Relaxed crystal structures

ScRh2Ga (Fm-3m), relaxed in r2SCAN:
{"group": "Fm-3m", "cell": {"a": 6.184}, "sites": [["Rh", "8c", 0.25, 0.25, 0.25], ["Sc", "4a", 0, 0, 0], ["Ga", "4b", 0.5, 0.5, 0.5]]}

ScCoRhGa (F-43m), relaxed in r2SCAN:
{"group": "F-43m", "cell": {"a": 6.092}, "sites": [["Rh", "4c", 0.25, 0.25, 0.25], ["Co", "4d", 0.75, 0.75, 0.75], ["Sc", "4a", 0, 0, 0], ["Ga", "4b", 0.5, 0.5, 0.5]]}

CaSc3Rh8Ga4 (Pm-3m), relaxed in r2SCAN:
{"group": "Pm-3m", "cell": {"a": 6.225}, "sites": [["Rh", "8g", 0.2549, 0.2549, 0.2549], ["Ca", "1a", 0, 0, 0], ["Sc", "3c", 0, 0.5, 0.5], ["Ga", "1b", 0.5, 0.5, 0.5], ["Ga", "3d", 0.5, 0, 0]]}

LiSc3Rh8Ga4 (Pm-3m), relaxed in r2SCAN:
{"group": "Pm-3m", "cell": {"a": 6.112}, "sites": [["Rh", "8g", 0.2445, 0.2445, 0.2445], ["Li", "1a", 0, 0, 0], ["Sc", "3c", 0, 0.5, 0.5], ["Ga", "1b", 0.5, 0.5, 0.5], ["Ga", "3d", 0.5, 0, 0]]}

LiScRh4Ga2 (R-3m), relaxed in r2SCAN:
{"group": "R-3m", "cell": {"a": 4.276, "c": 20.954}, "sites": [["Li", "3a", 0, 0, 0], ["Sc", "3b", 0, 0, 0.5], ["Rh", "6c", 0, 0, 0.1229], ["Rh", "6c", 0, 0, 0.3736], ["Ga", "6c", 0, 0, 0.2528]]}

LiHfRh4Ga2 (P4/mmm), relaxed in r2SCAN:
{"group": "P4/mmm", "cell": {"a": 4.299, "c": 6.067}, "sites": [["Li", "1a", 0, 0, 0], ["Hf", "1d", 0.5, 0.5, 0.5], ["Rh", "4i", 0, 0.5, 0.2408], ["Ga", "1b", 0, 0, 0.5], ["Ga", "1c", 0.5, 0.5, 0]]}

Rh2ZnGa (Fm-3m), relaxed in r2SCAN:
{"group": "Fm-3m", "cell": {"a": 5.975}, "sites": [["Rh", "8c", 0.25, 0.25, 0.25], ["Zn", "4a", 0, 0, 0], ["Ga", "4b", 0.5, 0.5, 0.5]]}

MgRh2Ga (P4/mmm), relaxed in r2SCAN:
{"group": "P4/mmm", "cell": {"a": 3.035, "c": 6.103}, "sites": [["Mg", "1a", 0, 0, 0], ["Ga", "1b", 0, 0, 0.5], ["Rh", "2h", 0.5, 0.5, 0.2658]]}

MgRh2Ga (P63/mmc), relaxed in r2SCAN:
{"group": "P6_3/mmc", "cell": {"a": 4.232, "c": 8.1}, "sites": [["Ga", "2a", 0, 0, 0], ["Mg", "2c", "1/3", "2/3", 0.25], ["Rh", "4f", "1/3", "2/3", 0.5835]]}
